Relaxed structures from a DFT study of interstitial Cl in amorphous InGaZnO4

They can include metastable forms and reference structures, such as a clean host or a free molecule. Learned potentials proposed many of the starting structures, and made any amorphous part.

A periodic cell (ClGa24In24O96Zn24, charge -1), relaxed in r2SCAN:
169
Lattice="12.8387 0 0 0 12.8387 0 0 0 12.8387" pbc="T T T"
O 2.442 6.023 0.108
O 12.576 9.281 0.065
In 12.458 12.683 0.064
Zn 3.53 10.373 0.211
O 6.627 3.683 0.397
O 9.815 6.54 0.415
In 6.492 12.3 0.367
Zn 11.279 2.807 0.534
O 9.907 9.676 0.51
O 7.131 10.007 0.486
In 0.866 7.647 0.615
In 8.464 8.178 0.604
Zn 9.248 11.496 0.81
In 1.568 2.364 0.883
Ga 5.157 2.72 0.911
O 2.818 8.513 0.924
O 4.978 6.216 0.99
O 5.276 0.946 1.197
Zn 8.344 3.586 1.445
O 12.48 1.536 1.527
O 4.786 11.132 1.511
Cl 1.453 11.409 1.47
O 11.085 11.912 1.477
Ga 3.437 5.222 1.578
Zn 11.585 9.983 1.646
Zn 10.892 5.979 1.939
O 10.404 4.019 1.998
O 1.907 4.069 2.093
O 7.844 12.168 2.055
O 12.742 6.734 2.249
Zn 3.945 12.677 2.248
O 2.57 1.256 2.41
O 4.557 3.736 2.419
In 6.349 9.983 2.486
Zn 6.081 6.738 2.642
O 7.671 8.21 2.554
O 7.499 2.332 2.829
O 7.54 5.188 2.782
Ga 3.166 8.206 2.773
Zn 11.605 0.346 2.883
O 2.89 6.375 2.99
O 4.949 8.471 3.114
Ga 8.239 0.713 3.213
In 0.8 5.293 3.542
O 10.081 6.681 3.535
O 1.765 9.078 3.533
O 11.339 9.365 3.478
O 10.084 1.387 3.556
Ga 10.599 3.208 3.647
Zn 9.376 8.45 3.624
In 2.998 2.943 3.736
Ga 1.628 0.401 3.83
In 6.244 3.745 3.759
Zn 0.033 8.197 3.77
O 12.279 3.741 4.141
Ga 8.721 5.671 4.126
O 3.125 12.15 4.16
O 0.001 12.573 4.219
O 5.413 5.751 4.315
O 6.176 10.557 4.466
O 9.304 3.987 4.736
O 4.663 2.176 4.838
Zn 2.219 10.397 4.848
O 8.266 12.69 4.822
O 1.645 1.886 4.923
O 2.333 4.58 4.851
Ga 3.628 5.871 4.901
O 0.095 6.706 4.981
Zn 5.079 9.014 5.119
O 9.035 9.5 5.158
O 3.526 7.594 5.423
Zn 4.277 0.241 5.459
In 11.008 10.056 5.502
Zn 9.853 0.71 5.638
Ga 7.173 11.485 5.668
O 6.729 3.887 5.829
O 8.221 6.427 5.751
In 0.048 2.921 5.962
O 0.599 10.393 6.007
O 3.686 10.063 6.178
O 10.772 11.98 6.176
Ga 8.463 3.366 6.258
O 10.832 2.329 6.357
In 6.202 6.123 6.388
In 12.774 12.374 6.414
O 5.937 12.763 6.417
O 6.189 8.247 6.562
Zn 8.125 8.635 6.579
In 4.78 3.167 6.672
O 4.256 5.173 6.701
Ga 12.76 6.41 6.73
O 8.448 1.619 6.972
O 2.934 12.764 7.003
O 0.558 4.641 7.1
O 11.482 8.934 7.183
O 0.374 1.342 7.278
Zn 9.366 6.069 7.334
In 3.067 8.173 7.296
O 7.56 10.61 7.314
O 1.005 7.655 7.63
Ga 3.35 11.123 7.641
Ga 6.859 0.93 7.658
O 3.017 2.749 7.751
O 8.805 4.261 7.837
O 11.253 6.067 7.777
Ga 0.291 9.654 7.856
Ga 2.062 1.213 7.959
O 5.988 2.455 8.178
O 8.861 7.739 8.238
Zn 5.993 9.592 8.204
In 2.229 4.565 8.332
In 10.141 2.183 8.36
O 2.187 9.87 8.441
O 12.67 11.442 8.357
O 6.284 5.93 8.582
O 2.947 6.418 8.801
O 4.566 8.399 8.847
Zn 10.63 8.571 8.881
O 4.653 11.069 8.915
Ga 11.761 4.935 9.146
O 7.135 0.059 9.25
O 11.886 3.104 9.197
O 10.135 0.265 9.349
In 7.052 3.936 9.28
Ga 4.727 6.607 9.322
In 8.307 11.216 9.255
O 1.476 0.7 9.622
Ga 1.149 7.451 9.585
Ga 11.405 11.773 9.586
O 0.578 5.656 9.685
O 12.714 8.852 9.694
O 10.121 10.396 9.705
O 8.745 2.657 9.958
O 7.166 9.502 9.971
Zn 5.386 12.532 10.023
In 8.029 7.391 10.11
Zn 3.565 9.704 10.124
O 2.216 3.562 10.331
In 0.24 2.112 10.637
O 5.378 3.817 10.61
O 10.643 5.194 10.583
O 4.046 0.981 10.676
O 7.79 5.324 10.803
O 10.072 7.98 10.804
Ga 3.886 2.842 10.931
Ga 2.506 12.837 11.006
O 4.585 6.386 11.11
O 2.098 8.103 11.065
Zn 0.78 9.907 11.23
In 9.362 1.155 11.285
Zn 9.237 4.106 11.301
O 2.507 11.027 11.339
O 12.12 11.334 11.271
O 5.682 11.43 11.547
In 1.216 5.015 11.626
Zn 10.866 9.675 11.622
O 11.439 1.246 11.672
Ga 10.863 6.602 11.74
Ga 6.293 9.599 11.678
O 4.512 9.083 11.823
O 7.064 7.67 11.966
In 6.091 5.376 12.133
O 8.414 12.42 12.124
O 1.407 0.876 12.207
O 12.608 6.444 12.183
Ga 3.609 7.47 12.257
O 0.18 3.411 12.38
O 9.402 2.819 12.72
O 3.568 3.071 12.782

A periodic cell (ClGa24In24O96Zn24, charge -1), relaxed in HSE06:
169
Lattice="12.8387 0 0 0 12.8387 0 0 0 12.8387" pbc="T T T"
O 2.457 6.019 0.082
O 12.588 9.271 0.076
In 12.455 12.692 0.068
Zn 3.528 10.367 0.202
O 6.615 3.657 0.393
O 9.84 6.591 0.422
In 6.504 12.299 0.383
Zn 11.281 2.815 0.541
O 9.906 9.707 0.521
O 7.125 10.029 0.505
In 0.867 7.637 0.627
In 8.476 8.211 0.615
Zn 9.256 11.533 0.834
In 1.567 2.36 0.886
Ga 5.151 2.698 0.921
O 2.811 8.496 0.905
O 4.996 6.175 0.981
O 5.281 0.93 1.206
Zn 8.336 3.568 1.445
O 12.487 1.542 1.525
O 4.776 11.122 1.512
Cl 1.453 11.421 1.46
O 11.105 11.92 1.484
Ga 3.44 5.223 1.57
Zn 11.591 9.994 1.657
Zn 10.883 5.975 1.95
O 10.411 4.012 2.012
O 1.915 4.069 2.078
O 7.846 12.183 2.073
O 12.756 6.714 2.249
Zn 3.938 12.67 2.251
O 2.565 1.264 2.413
O 4.561 3.721 2.422
O 7.673 8.213 2.543
In 6.331 9.973 2.481
Zn 6.09 6.728 2.626
O 7.497 2.332 2.845
O 7.553 5.172 2.793
Ga 3.168 8.203 2.756
Zn 11.617 0.356 2.889
O 2.9 6.378 2.969
O 4.947 8.467 3.1
Ga 8.239 0.717 3.229
In 0.802 5.276 3.54
O 10.074 6.665 3.546
O 1.776 9.076 3.522
O 11.357 9.355 3.491
O 10.086 1.388 3.567
Zn 9.374 8.433 3.63
In 3.004 2.948 3.73
Ga 10.602 3.206 3.659
Ga 1.635 0.419 3.84
In 6.243 3.752 3.751
Zn 0.05 8.179 3.777
Ga 8.726 5.65 4.14
O 12.281 3.736 4.152
O 3.121 12.164 4.168
O 0.013 12.596 4.23
O 5.422 5.755 4.296
O 6.191 10.535 4.457
O 9.317 3.977 4.758
O 2.346 4.591 4.816
Zn 2.215 10.4 4.843
O 8.257 12.694 4.834
O 1.651 1.909 4.915
O 4.644 2.188 4.857
Ga 3.64 5.876 4.883
O 0.104 6.682 4.982
Zn 5.076 9.002 5.116
O 9.06 9.463 5.175
O 3.521 7.59 5.419
Zn 4.263 0.265 5.477
In 11.01 10.045 5.502
Zn 9.852 0.706 5.649
Ga 7.152 11.491 5.659
O 6.723 3.881 5.806
O 8.219 6.404 5.761
In 0.049 2.907 5.961
O 0.606 10.411 6.018
O 10.778 11.965 6.148
O 3.683 10.052 6.176
Ga 8.441 3.369 6.263
O 10.854 2.306 6.382
In 6.201 6.111 6.372
In 12.759 12.371 6.419
O 5.939 12.771 6.412
O 6.189 8.223 6.555
Zn 8.116 8.619 6.582
In 4.772 3.183 6.674
O 4.271 5.176 6.657
Ga 12.78 6.376 6.728
O 8.452 1.628 6.972
O 2.962 12.764 7.041
O 0.578 4.616 7.094
O 11.492 8.955 7.189
O 0.404 1.327 7.255
Zn 9.369 6.063 7.346
In 3.053 8.157 7.284
O 7.539 10.594 7.291
Ga 6.861 0.938 7.648
O 1.006 7.634 7.63
Ga 3.35 11.105 7.636
O 3.027 2.752 7.773
O 8.798 4.253 7.838
O 11.266 6.039 7.762
Ga 0.29 9.673 7.86
Ga 2.071 1.214 7.969
O 6.001 2.47 8.155
Zn 5.971 9.561 8.195
O 8.863 7.729 8.263
In 10.135 2.206 8.363
In 2.202 4.538 8.364
O 2.179 9.859 8.424
O 12.651 11.452 8.365
O 6.253 5.88 8.549
O 2.949 6.374 8.788
O 4.54 8.367 8.819
Zn 10.626 8.605 8.88
O 4.643 11.042 8.916
O 7.128 0.04 9.223
O 11.871 3.121 9.226
Ga 11.75 4.95 9.165
In 8.265 11.187 9.213
In 7.04 3.942 9.276
Ga 4.721 6.581 9.299
O 10.163 0.319 9.368
O 1.459 0.73 9.631
Ga 1.142 7.451 9.571
Ga 11.385 11.791 9.589
O 0.571 5.657 9.695
O 12.722 8.858 9.69
O 10.087 10.433 9.686
O 8.733 2.673 9.959
O 7.149 9.5 9.954
Zn 5.38 12.508 10.024
In 8.057 7.416 10.142
Zn 3.553 9.684 10.115
O 2.214 3.565 10.347
O 5.366 3.801 10.606
O 10.624 5.24 10.585
O 4.028 0.968 10.662
In 0.22 2.115 10.651
O 7.755 5.35 10.803
O 10.093 8.012 10.813
Ga 3.877 2.823 10.935
Ga 2.484 0.002 11.003
O 2.119 8.103 11.024
O 4.623 6.411 11.097
Zn 0.769 9.911 11.233
In 9.368 1.184 11.288
Zn 9.22 4.135 11.284
O 2.494 11.033 11.33
O 12.095 11.341 11.276
In 1.215 5.014 11.63
Zn 10.86 9.704 11.638
O 5.722 11.436 11.554
O 11.437 1.255 11.695
Ga 6.301 9.603 11.687
Ga 10.88 6.634 11.75
O 4.516 9.09 11.816
O 7.105 7.731 11.969
In 6.057 5.323 12.119
O 1.395 0.877 12.211
O 12.624 6.452 12.178
Ga 3.598 7.475 12.217
O 8.419 12.496 12.178
O 0.19 3.414 12.379
O 9.41 2.857 12.707
O 3.572 3.042 12.783
